Relaxed structures from a DFT study of N on O's site in a stack of amorphous HfO2 between Ru(0001) electrodes

They can include metastable forms and reference structures, such as a clean host or a free molecule. Learned potentials proposed many of the starting structures, and made any amorphous part.

A periodic cell (Hf43O86Ru75), relaxed in r2SCAN:
204
Lattice="9.7515 0 0 0.3751 9.7442 0 0.8912 0.2495 27.3937" pbc="T T T"
Ru 9.378 0.386 0.01
Ru 2.235 1.017 0.02
Ru 7.495 2.351 0.03
Ru 5.69 4.228 0.013
Ru 8.997 7.451 0.004
Ru 0.328 2.89 0.096
Ru 8.237 4.861 0.053
Ru 3.748 0.563 2.029
Ru 6.363 1.216 2.024
Ru 4.493 3.168 2.025
Ru 2.621 5.137 1.983
Ru 5.235 5.794 1.999
Ru 7.862 6.415 2.031
Ru 0.749 7.055 2.005
Ru 3.382 7.712 1.986
Ru 6.008 8.37 1.991
Ru 8.61 9.01 2.045
Ru 1.503 9.662 2.028
Ru 8.991 1.86 2.112
Ru 1.863 2.514 2.123
Ru 7.123 3.805 2.137
Ru 9.75 4.475 2.102
Ru 9.363 0.34 4.203
Ru 2.251 1.003 4.199
Ru 4.867 1.656 4.184
Ru 7.482 2.286 4.211
Ru 0.362 2.955 4.21
Ru 2.991 3.637 4.176
Ru 5.597 4.288 4.162
Ru 8.25 4.923 4.188
Ru 1.129 5.575 4.181
Ru 3.747 6.221 4.167
Ru 6.356 6.871 4.183
Ru 9.006 7.516 4.178
Ru 1.882 8.16 4.17
Ru 4.499 8.811 4.177
Ru 7.111 9.457 4.183
Ru 8.98 1.864 6.341
Ru 1.855 2.539 6.326
Ru 4.472 3.194 6.302
Ru 7.095 3.844 6.321
Ru 9.718 4.491 6.331
Ru 2.615 5.163 6.295
Ru 5.236 5.789 6.332
Ru 7.867 6.425 6.28
Ru 0.731 7.109 6.327
Ru 3.357 7.737 6.336
Ru 5.962 8.406 6.331
Ru 1.485 9.686 6.335
Ru 3.723 0.575 6.351
Ru 6.344 1.244 6.35
Ru 8.6 9.029 6.365
Ru 2.952 3.684 8.338
Ru 9.358 0.339 8.395
Ru 4.869 1.752 8.37
Ru 7.461 2.349 8.382
Ru 10.027 2.904 8.385
Ru 5.611 4.268 8.377
Ru 8.215 4.917 8.361
Ru 1.108 5.593 8.379
Ru 6.415 6.923 8.385
Ru 8.969 7.468 8.396
Ru 1.861 8.16 8.387
Ru 4.459 8.829 8.422
Ru 7.042 9.551 8.435
Ru 2.27 1.059 8.463
Ru 3.793 6.232 8.469
O 1.696 4.485 10.04
O 7.604 7.146 10.194
O 9.42 2.482 10.468
O 6.465 0.273 10.556
O 2.526 1.547 10.59
O 3.872 5.832 10.809
Hf 2.34 7.168 10.939
Hf 5.969 6.122 11.045
Hf 9.543 4.42 11.149
Hf 4.477 0.24 11.216
Hf 3.144 3.504 11.192
O 9.888 9.329 11.358
O 7.404 4.742 11.55
Hf 8.028 8.7 11.483
O 10.356 6.338 11.569
Hf 0.789 1.261 11.675
O 4.693 2.199 11.711
O 2.998 8.946 11.668
O 5.815 8.053 11.868
O 1.32 3.329 12.214
O 3.662 4.065 13.039
O 8.19 7.057 13.028
O 5.567 5.856 13.112
O 9.301 4.622 13.234
O 2.43 7.012 13.183
O 4.442 0.255 13.363
O 9.232 1.728 13.376
O 7.607 9.44 13.432
O 1.999 1.29 13.498
Hf 7.322 4.723 13.652
Hf 10.156 6.564 13.668
Hf 4.677 2.397 13.824
Hf 2.941 9.052 13.794
O 6.523 2.965 13.89
Hf 6.351 7.814 13.926
Hf 0.845 2.948 14.353
Hf 3.692 5.74 14.369
O 10.513 8.625 14.375
O 1.666 4.977 14.551
O 4.43 7.745 14.642
Hf 8.499 0.515 14.81
O 6.969 6.111 15.132
O 4.477 4.174 15.343
O 9.053 3.843 15.545
O 4.417 1.544 15.701
O 9.655 6.534 15.769
O 2.801 9.377 15.815
O 6.543 8.574 15.886
O 10.04 1.361 15.969
O 7.431 1.491 16.222
O 2.018 3.056 16.186
O 2.642 6.67 16.182
Hf 1.209 8.269 16.51
O 8.942 8.835 16.494
Hf 4.764 9.375 16.476
Hf 1.267 5.035 16.636
Hf 7.743 7.007 16.754
Hf 4.09 3.133 16.998
Hf 8.052 3.289 17.163
O 5.364 6.397 17.642
Hf 1.095 1.836 17.801
O 5.997 3.49 17.764
O 3.087 4.694 17.831
O 7.946 5.293 17.871
Hf 7.543 0.19 17.953
O 5.578 0.58 17.982
O 10.053 3.808 18.031
O 1.025 6.577 18.072
O 3.934 8.667 18.109
O 3.1 1.723 18.249
O 1.154 9.532 18.18
Hf 3.38 6.711 18.347
O 8.581 1.87 18.517
O 7.555 8.022 18.517
Hf 6.083 5.155 18.994
Hf 4.414 0.741 19.664
Hf 9.674 5.446 19.734
O 4.368 6 20.033
O 2.489 7.521 20.02
O 8.676 9.69 20.073
O 7.405 6.086 20.242
Hf 1.085 8.952 20.217
O 1.629 4.789 20.333
O 10.463 1.512 20.416
O 8.507 3.879 20.365
O 5.61 8.709 20.392
O 9.576 7.375 20.47
O 6.209 1.409 20.643
O 5.663 4.032 20.672
Hf 7.525 8.047 20.715
Hf 8.395 1.94 20.827
O 3.272 9.686 20.777
O 3.666 2.42 20.873
Hf 3.318 4.516 21.291
Hf 4.074 7.737 21.361
Hf 7.072 4.988 21.995
Hf 2.065 1.408 22.052
Hf 5.378 2.387 22.241
O 5.955 6.828 22.172
O 1.299 9.245 22.227
O 3.018 6.203 22.409
O 7.356 2.989 22.478
O 8.925 5.611 22.485
O 2.076 3.41 22.688
O 7.763 8.565 22.747
O 8.935 1.259 22.762
O 4.814 4.213 22.933
O 4.023 1.124 23.001
O 4.119 8.314 23.347
Hf 9.485 9.092 23.58
O 10.395 7.363 24.041
O 1.75 1.263 24.145
O 6.979 5.329 24.102
Hf 6.208 7.456 24.124
Hf 2.67 6.875 24.272
Hf 8.029 2.2 24.396
Hf 9.154 5.77 24.438
O 6.021 2.349 24.463
O 9.392 3.656 24.469
Hf 1.675 3.239 24.682
Hf 3.926 9.949 24.738
Hf 5.358 4.285 24.955
O 4.614 6.295 25.033
O 1.609 5.321 25.054
O 8.508 0.394 25.202
O 7.959 7.364 25.195
O 5.701 9.089 25.244
O 3.569 3.502 25.304
O 2.608 8.57 25.353
Ru 5.795 1.933 27.339
Ru 1.936 5.724 27.304
Ru 4.646 6.41 27.275
Ru 7.351 7.08 27.29
Ru 5.436 9.069 27.318
Ru 8.081 9.747 27.316
Ru 3.816 3.789 27.377
Ru 2.754 8.426 27.368
